Relaxed structures: amorphous Zr36La26Si26Al12 oxide

A learned potential made each cell by melting and quenching, and DFT then relaxed it at 0 K.

A cell of the glass, with its volume free (Al4La10O65Si9Zr13), relaxed in r2SCAN+rVV10:
101
Lattice="10.9956 0 0 0 10.9956 0 0 0 10.9956" pbc="T T T"
O 7.882 4.3 0.16
O 1.7 3.107 0.34
O 8.804 6.824 0.34
La 6.86 10.894 0.326
O 9.379 10.333 0.426
Zr 0.088 9.052 0.518
O 5.826 7.578 0.823
O 8.492 1.871 0.885
Si 4.712 8.708 0.898
O 1.608 10.014 1.181
Zr 6.665 3.213 1.427
O 10.335 3.704 1.397
O 2.86 5.587 1.549
O 3.332 8.141 1.468
O 0.42 1.349 1.604
Si 0.759 2.959 1.627
O 3.42 0.785 1.666
O 0.769 7.324 1.689
O 4.466 3.246 1.77
O 6.242 5.19 1.754
O 5.415 9.81 1.853
Zr 9.564 0.663 2.108
Si 2.302 7.045 2.071
O 5.982 1.271 2.482
Si 4.407 1.746 2.453
La 9.143 5.551 2.499
O 8.055 9.756 2.751
O 10.591 9.831 2.805
O 1.482 3.424 2.994
O 7.866 3.547 3.082
La 1.972 10.868 3.345
Si 9.325 9.105 3.597
La 3.704 4.687 3.702
O 2.527 6.992 3.722
O 9.581 7.513 3.74
Zr 6.158 10.137 3.714
O 8.702 1.104 3.813
O 3.789 1.873 3.955
O 4.21 9.629 4.07
O 10.563 4.579 4.207
O 0.368 1.638 4.309
O 7.386 5.582 4.462
Si 0.624 3.316 4.601
Si 7.275 3.889 4.551
O 6.677 8.33 4.593
O 5.702 3.528 4.723
O 9.289 9.738 5.083
La 0.605 6.488 5.236
O 4.947 6.492 5.213
Si 6.556 6.827 5.17
O 5.981 0.353 5.346
O 1.944 4.12 5.272
Zr 9.54 1.402 5.549
Zr 3.697 8.385 5.531
O 2.098 9.608 5.63
O 8.199 3.213 5.676
Zr 4.686 2.008 5.902
O 10.808 2.945 6.211
O 2.799 1.427 6.351
O 2.614 6.922 6.574
Al 9.892 9.265 6.642
O 7.064 6.705 6.698
O 10.661 10.854 6.88
O 8.299 0.837 7.049
O 0.087 8.066 7.023
Zr 1.721 0.007 7.208
O 4.313 3.635 7.161
O 4.957 9.003 7.192
Zr 6.735 10.653 7.253
O 0.426 5.447 7.405
O 8.357 9.06 7.521
O 5.504 1.28 7.687
La 1.853 3.424 7.692
La 9.09 4.241 7.724
La 4.811 5.96 7.841
Al 7.666 7.554 8.097
O 6.811 4.223 8.271
Zr 1.406 6.965 8.366
O 3.042 10.415 8.539
O 1.077 1.391 8.585
O 8.927 6.539 8.719
Al 4.136 9.094 8.841
Zr 5.527 2.876 8.982
O 3.258 7.618 9.004
La 9.692 0.351 9.124
O 2.4 5.24 9.249
O 6.34 7.269 9.194
O 7.117 10.627 9.177
O 9.402 2.56 9.328
O 3.57 2.719 9.655
O 0.506 9.993 9.785
O 0.093 7.357 10.02
O 10.209 4.832 10.069
O 5.102 4.879 10.145
Si 9.788 6.377 10.1
La 2.309 0.616 10.543
O 4.615 9.565 10.493
O 6.106 2.069 10.725
Zr 3.22 4.379 10.839
Al 9.363 3.392 10.873
Zr 6.676 6.058 10.932

A cell of the glass, with its volume free (Al5La9O65Si9Zr13), relaxed in r2SCAN+rVV10:
101
Lattice="11.1208 0 0 0 11.1208 0 0 0 11.1208" pbc="T T T"
O 7.602 5.891 0.051
O 9.033 8.25 0.25
Al 0.131 0.847 0.369
O 7.791 10.65 0.48
Si 9.235 9.856 0.555
Zr 7.035 1.615 0.724
O 4.318 5.611 0.686
O 5.157 10.996 0.708
Zr 3.561 1.238 0.816
Si 0.024 5.373 0.807
O 1.675 8.979 0.836
O 5.338 2.616 0.938
O 2.824 3.089 1.169
O 8.273 3.198 1.303
Zr 5.956 6.786 1.339
O 10.986 6.802 1.557
La 2.422 7.187 1.811
O 4.708 8.194 1.796
O 10.954 4.217 1.954
O 10.986 1.12 2.066
O 9.806 9.698 2.102
Zr 4.374 4.15 2.191
O 7.31 8 2.278
O 2.93 0.825 2.646
O 6.837 1.05 2.638
Zr 9.425 7.577 2.719
O 8.588 5.746 2.76
La 6.068 9.841 2.798
O 5.75 5.504 2.904
La 1.427 2.844 3.105
O 2.819 4.844 3.215
Al 10.612 10.921 3.152
Zr 9.206 3.951 3.334
O 4.755 2.826 3.849
Al 6.405 2.083 3.99
O 3.885 9.645 3.971
Al 2.599 10.875 3.961
O 2.405 7.422 4.115
O 0.906 10.458 4.086
O 7.492 3.404 4.172
O 10.746 7.022 4.194
O 9.293 0.106 4.266
O 8.652 8.596 4.396
O 10.667 3.062 4.551
Si 3.496 8.331 4.859
La 6.856 5.847 5.003
O 9.144 5.22 5.193
Si 8.8 10.007 5.174
O 4.706 7.314 5.273
O 5.917 1.153 5.386
O 2.89 0.611 5.46
O 2.237 3.239 5.489
Si 10.344 6.257 5.54
La 2.786 5.534 5.628
Zr 4.043 2.16 5.721
O 7.313 10.122 5.856
O 0.482 5.386 6.192
O 2.853 8.806 6.275
Zr 0.249 3.207 6.496
O 4.893 4.327 6.506
O 9.712 9.822 6.518
O 9.999 7.196 6.817
O 6.892 7.413 6.809
La 0.943 10.174 6.757
Zr 6.632 0.294 7.253
O 0.39 1.388 7.254
O 7.315 4.419 7.494
Zr 8.371 8.437 7.49
O 4.794 1.586 7.561
O 7.898 1.823 7.568
O 9.83 3.757 7.737
La 4.505 7.937 7.798
Si 5.755 4.612 7.887
O 2.604 6.252 8.096
Si 8.349 3.265 8.156
O 1.609 3.592 8.237
O 5.22 10.215 8.154
O 2.039 10.968 8.589
O 5.293 5.925 8.664
La 0.188 6.28 8.653
O 7.596 9.915 8.682
O 0.844 8.489 8.862
Zr 1.408 1.735 9.054
Si 4.947 1.991 9.105
O 5.38 3.544 9.088
O 8.767 7.165 9.068
O 6.113 1.073 9.766
O 3.51 2.018 9.837
O 8.08 3.277 9.77
La 3.254 4.808 9.787
O 3.947 8.995 9.988
Zr 1.982 9.544 10.126
Zr 5.839 9.977 10.084
O 11.118 2.132 10.337
Si 8.02 7.322 10.463
O 6.551 8.053 10.531
O 10.065 5.124 10.738
O 10.376 10.592 10.829
O 1.841 0.454 11.092
Al 8.536 4.336 11.065
O 1.431 5.556 11.102

A cell of the glass, with its volume free (Al4La10O67Si10Zr13), relaxed in r2SCAN+rVV10:
104
Lattice="11.2022 0 0 0 11.2022 0 0 0 11.2022" pbc="T T T"
La 7.981 9.937 0.127
Si 10.345 7.619 0.335
Zr 2.36 3.331 0.422
La 1.669 9.775 0.412
O 9.017 1.054 0.493
O 6.024 8.523 0.577
O 3.992 10.597 0.589
O 6.393 0.704 0.706
O 0.359 3.306 0.784
O 5.774 5.852 0.88
O 4.418 2.936 0.997
O 7.255 3.397 0.963
O 10.197 6.214 1.113
Zr 10.966 1.373 1.181
O 10.544 8.979 1.199
O 2.273 1.487 1.293
Al 5.69 4.131 1.333
Zr 4.283 1.066 1.858
O 2.434 4.655 1.898
Zr 7.747 1.64 2.063
Zr 6.309 7.485 2.441
O 8.024 8.713 2.427
O 0.061 11.118 2.639
O 9.577 2.466 2.693
La 0.135 4.935 2.691
O 7.69 5.976 2.791
O 5.087 9.216 2.824
O 2.269 8.632 2.854
O 8.456 11.132 2.913
O 5.569 4.142 3.132
Zr 9.93 9.635 3.126
O 6.004 1.223 3.176
Si 3.598 9.396 3.412
O 3.377 11.003 3.39
O 3.756 2.438 3.573
Zr 3.546 4.699 3.558
O 4.621 6.484 3.62
O 0.406 2.808 4.146
O 1.791 5.754 4.092
Al 5.483 2.632 4.197
O 10.978 7.994 4.153
Si 9.983 2.768 4.28
O 9.613 4.378 4.388
La 6.858 10.277 4.365
Zr 7.693 5.141 4.541
O 7.296 3.126 4.569
O 6.566 7.978 4.616
La 1.868 1.119 4.8
Zr 1.717 7.62 4.797
O 3.635 8.753 4.93
O 9.328 9.701 5.099
O 9.306 1.784 5.365
O 3.628 4.038 5.472
Zr 4.94 7.25 5.548
O 5.678 1.921 5.806
O 8.712 6.435 5.943
Al 7.533 1.969 5.989
O 6.242 5.641 6.045
Zr 9.96 8.01 6.089
O 3.143 6.432 6.309
O 1.465 8.876 6.347
O 7.479 0.164 6.402
O 0.194 6.478 6.354
O 0.523 0.428 6.525
Si 3.048 4.849 6.715
O 2.976 1.512 6.804
O 5.015 10.659 6.917
Al 4.641 1.156 6.963
O 1.543 4.382 7.149
La 9.652 11.163 7.231
O 10.059 4.302 7.272
O 8.126 8.651 7.326
Si 0.171 5.24 7.387
Zr 7.3 6.774 7.445
O 5.6 7.887 7.474
O 7.985 2.658 7.566
Si 1.189 8.843 7.948
O 10.724 8.813 7.878
Zr 6.514 9.935 7.927
O 4.019 4.564 8.017
Si 9.38 3.196 8.261
La 1.433 1.132 8.524
O 10.367 1.947 8.501
O 5.109 1.979 8.485
O 1.906 7.466 8.572
O 1.684 10.02 8.931
Si 4.337 3.306 9.048
O 0.109 5.67 8.98
O 7.838 11.014 9.136
O 7.013 6.213 9.29
O 2.922 2.798 9.68
O 8.829 3.763 9.683
Si 1.315 6.483 9.728
O 5.573 9.803 9.727
La 4.699 6.421 9.937
La 7.115 1.992 9.99
O 5.369 3.996 10.079
O 2.408 5.51 10.391
O 9.018 7.8 10.649
O 0.441 0.356 10.847
O 0.614 7.547 10.785
O 3.582 8.3 10.838
Si 4.785 9.362 11.071
La 8.194 5.448 11.157

A cell of the glass, with its volume free (Al5La9O65Si9Zr13), relaxed in r2SCAN+rVV10:
101
Lattice="11.0662 0 0 0 11.0662 0 0 0 11.0662" pbc="T T T"
O 1.796 0.892 0.023
Zr 7.586 5.793 0.303
O 1.276 8.386 0.342
O 3.449 9.88 0.267
O 4.23 1.555 0.369
O 6.748 10.304 0.521
Al 2.603 2.395 0.651
La 3.779 7.587 0.826
Zr 10.397 8.019 0.887
O 8.167 7.851 0.99
O 8.718 4.114 1.054
Zr 1.562 10.172 1.133
O 6.65 1.961 1.288
O 1.168 3.256 1.409
O 1.86 5.981 1.354
O 10.708 9.971 1.751
Al 4.996 1.686 2.03
Si 6.271 9.947 2.031
O 6.974 5.909 2.247
O 5.662 8.442 2.207
O 3.127 2.28 2.436
O 5.235 11.064 2.628
O 2.444 9.427 2.764
Si 1.689 2.974 2.944
O 9.913 7.405 2.858
Si 2.062 5.903 2.973
O 3.631 6.286 3.045
O 7.562 9.812 3.034
Zr 7.716 7.571 3.136
La 7.738 3.619 3.231
O 5.518 2.653 3.435
O 1.702 4.458 3.62
O 1.12 6.968 3.699
La 9.635 10.821 3.813
O 0.811 2.018 3.868
O 9.145 1.977 4.043
Si 10.751 7.625 4.333
O 8.155 5.919 4.354
Si 2.223 9.231 4.353
O 0.598 9.023 4.737
O 9.254 8.491 4.805
Si 5.107 2.925 4.977
O 3.375 8.263 4.964
La 5.058 10.182 4.952
O 3.753 3.795 5.096
O 2.614 10.608 5.147
La 4.618 6.265 5.15
O 6.594 8.084 5.186
Zr 10.62 2.404 5.51
O 6.344 3.853 5.487
O 10.505 6.493 5.546
O 9.389 4.094 5.646
Si 9.1 5.67 5.616
O 4.903 1.508 5.759
O 10.566 0.432 5.911
Al 7.995 8.914 5.944
O 7.973 10.645 5.856
Al 2.729 3.902 6.539
O 1.219 3.013 6.654
O 2.788 5.654 6.656
O 8.307 6.018 7.006
La 1.378 10.204 7.201
O 5.001 10.346 7.208
O 4.694 7.421 7.269
O 9.616 2.257 7.489
Zr 8.843 0.364 7.592
La 7.62 3.619 7.619
O 6.956 1.404 7.684
O 0.941 8.035 7.69
O 8.145 8.592 7.661
Zr 4.844 1.441 7.849
O 3.835 3.275 7.784
Zr 6.555 7.09 7.923
Zr 2.643 7.018 8.133
O 5.881 5.216 8.202
O 10.752 0.031 8.511
La 10.136 6.92 8.608
Si 4.74 9.605 8.624
O 2.879 0.796 8.661
O 3.22 9.057 8.699
La 0.715 2.029 8.858
O 1.088 5.687 8.97
O 5.827 8.603 9.301
O 7.959 10.822 9.392
O 5.689 2.653 9.459
O 5.059 11.024 9.522
Zr 4.566 4.426 9.577
O 8.491 4.623 9.671
O 7.651 6.996 9.673
O 3.493 6.261 9.856
O 9.773 8.717 10.141
Zr 7.789 9.028 10.206
O 8.565 2.081 10.297
Al 3.462 0.299 10.36
O 10.76 3.502 10.369
O 2.694 3.615 10.41
Zr 6.757 1.196 10.53
Si 9.164 3.52 10.665
Zr 1.063 5 10.848
O 5.724 5.196 11.029
O 10.424 6.193 11.039

A cell of the glass, with its volume free (Al3La9O64Si10Zr13), relaxed in r2SCAN+rVV10:
99
Lattice="10.9901 0 0 0 10.9901 0 0 0 10.9901" pbc="T T T"
O 10.507 0.581 0.076
O 0.863 9.386 0.139
Al 2.948 4.355 0.364
O 5.85 10.431 0.535
Al 7.468 9.442 0.786
O 2.12 0.534 0.859
O 9.256 3.763 0.871
O 9.359 8.864 0.866
O 6.766 4.364 0.953
Si 0.685 10.828 0.953
O 10.656 6.304 1.09
O 2.058 7.093 1.111
Zr 9.139 1.807 1.449
O 4.271 4.952 1.444
La 8.205 6.601 1.384
Zr 0.098 4.299 1.462
O 7.93 0.185 1.81
Si 5.517 4.038 1.939
Zr 0.301 8.133 1.932
O 2.107 3.932 1.965
O 5.272 2.369 2.099
Zr 5.813 0.403 2.332
O 10.946 2.212 2.317
O 0.258 10.309 2.441
O 7.105 8.7 2.492
O 3.991 10.637 2.55
La 2.659 1.846 2.788
O 8.471 2.654 3.327
La 2.618 5.903 3.339
O 9.813 7.651 3.336
O 10.912 4.729 3.419
O 5.783 4.516 3.475
O 1.446 7.952 3.551
La 8.843 9.872 3.745
O 8.108 5.747 3.769
O 4.081 7.45 3.766
O 6.449 0.152 4.275
La 6.19 7.3 4.418
Zr 10.491 2.674 4.549
La 2.969 9.385 4.462
O 1.527 2.711 4.631
Zr 7.425 3.899 4.621
Zr 9.979 6.036 4.608
O 9.931 0.729 4.833
O 4.137 1.344 4.935
Si 5.672 1.068 5.396
O 1.01 5.864 5.443
O 9.336 4.131 5.46
O 7.719 8.605 5.609
O 6.535 2.387 5.728
O 4.839 8.806 5.945
O 10.122 9.199 5.875
O 1.678 10.939 5.878
O 6.524 5.405 5.976
O 9.501 6.77 6.566
Si 8.951 8.327 6.6
Zr 10.818 10.981 6.558
La 2.44 2.04 6.713
O 5.579 0.206 6.833
O 10.95 2.123 6.799
O 2.037 7.832 6.816
Si 1.613 6.227 6.869
O 2.974 5.31 7.089
Si 4.938 9.709 7.247
Si 6.674 5.539 7.566
O 3.393 9.906 7.823
O 7.698 4.416 8.13
O 7.356 6.914 8.076
O 8.769 8.825 8.141
Si 2.104 8.901 8.064
O 0.714 5.877 8.162
O 9.667 0.335 8.346
O 5.27 5.533 8.339
O 0.715 9.711 8.254
O 3.909 3.283 8.384
Si 3.807 4.934 8.442
Zr 9.555 5.832 8.536
O 5.86 9.311 8.521
O 1.505 1.734 8.876
La 7.026 0.659 8.957
Zr 10.633 2.05 8.954
O 9.93 3.934 9.093
Al 7.217 8.337 9.17
O 4.49 0.799 9.422
O 2.519 8.106 9.415
O 10.503 7.483 9.623
Si 4.473 2.383 9.691
O 6.057 2.776 9.738
O 3.213 5.44 9.845
Zr 10.048 9.509 9.818
O 8.025 9.976 10.087
Zr 7.82 3.865 10.204
O 8.503 5.787 10.225
Zr 1.293 6.61 10.312
O 8.492 1.928 10.354
O 1.192 4.586 10.761
La 3.686 10.017 10.799
O 3.603 2.8 10.947
O 6.918 7.922 10.857

A cell of the glass, with its volume free (Al5La9O65Si9Zr13), relaxed in r2SCAN+rVV10:
101
Lattice="11.1459 0 0 0 11.1459 0 0 0 11.1459" pbc="T T T"
La 6.257 10.869 0.002
La 7.067 3.469 0.425
O 6.41 6.234 0.374
La 1.472 4.275 0.494
O 1.493 9.277 0.52
O 10.388 10.229 0.635
O 3.19 2.52 0.737
O 3.939 6.588 0.815
Zr 10.029 1.11 0.866
Si 3.161 0.889 1.042
Al 5.584 7.732 1.13
O 7.008 8.742 1.424
O 4.535 0.288 1.636
O 8.894 2.536 1.878
O 8.02 0.086 2.125
O 2.004 0.535 2.122
O 6.419 2.183 2.372
O 0.773 3.42 2.403
Si 3.982 6.215 2.439
Al 7.982 9.54 2.625
O 4.978 4.978 2.71
La 0.429 9.646 2.662
O 10.63 0.706 2.831
Si 7.881 1.621 2.761
O 4.828 7.626 2.772
O 9.382 8.505 2.77
O 2.452 6.102 2.99
Zr 1.086 1.899 3.537
La 4.911 1.243 3.941
O 8.01 4.355 3.858
O 0.021 6.864 4.07
O 7.31 7.068 4.225
O 7.171 9.76 4.219
Zr 6.305 5.051 4.329
Si 1.625 6.749 4.314
O 2.065 8.332 4.273
O 8.009 1.538 4.365
O 4.3 9.971 4.392
O 2.927 2.126 4.514
Zr 5.636 8.362 4.614
Zr 9.272 7.593 4.657
O 1.095 10.974 4.76
O 4.804 6.483 5.058
O 9.661 9.602 5.147
O 0.479 2.867 5.249
O 5.502 3.427 5.324
La 9.408 3.415 5.505
Zr 2.676 9.916 5.509
O 2.171 5.947 5.643
Zr 8.008 11.073 5.678
Al 10.873 10.663 5.839
O 9.429 5.908 5.927
O 5.944 0.387 6.095
O 9.846 0.84 6.274
La 2.354 3.28 6.475
O 7.018 5.3 6.584
O 5.276 8.408 6.61
O 3.417 0.106 6.831
Zr 3.837 6.662 6.813
O 8.097 7.853 6.818
O 2.635 8.383 6.918
Si 8.277 6.252 7.033
O 0.569 9.712 6.991
O 7.727 2.474 7.164
Zr 6.079 3.553 7.273
Si 4.913 0.411 7.377
O 4.133 4.802 7.456
O 7.993 10.515 7.547
Si 1.27 8.519 7.791
O 4.796 1.983 7.897
O 10.308 3.577 7.889
O 0.58 7.082 7.987
Zr 6.701 8.957 8.1
O 8.845 5.827 8.515
La 9.185 1.341 8.641
O 5.416 10.586 8.579
O 2.166 2.333 8.814
O 6.515 7.074 8.943
O 3.733 7.143 8.999
Si 9.69 4.488 9.058
O 5.909 4.114 9.329
O 1.63 9.039 9.295
O 0.176 11.016 9.598
Al 0.333 6.798 9.693
Zr 4.032 2.687 9.849
Al 1.386 1.155 9.866
Zr 5.076 5.875 9.894
O 7.598 9.318 9.882
O 8.728 3.589 9.972
O 10.725 5.258 10.066
O 10.543 8.241 10.195
O 3.547 4.529 10.326
O 2.855 0.445 10.615
Si 0.264 9.635 10.559
O 5.651 1.904 10.686
La 8.296 7.472 10.701
Zr 2.944 8.135 10.682
O 8.418 1.016 10.768
O 0.283 2.106 10.91
O 1.603 6.617 10.852
O 4.803 8.806 11.114
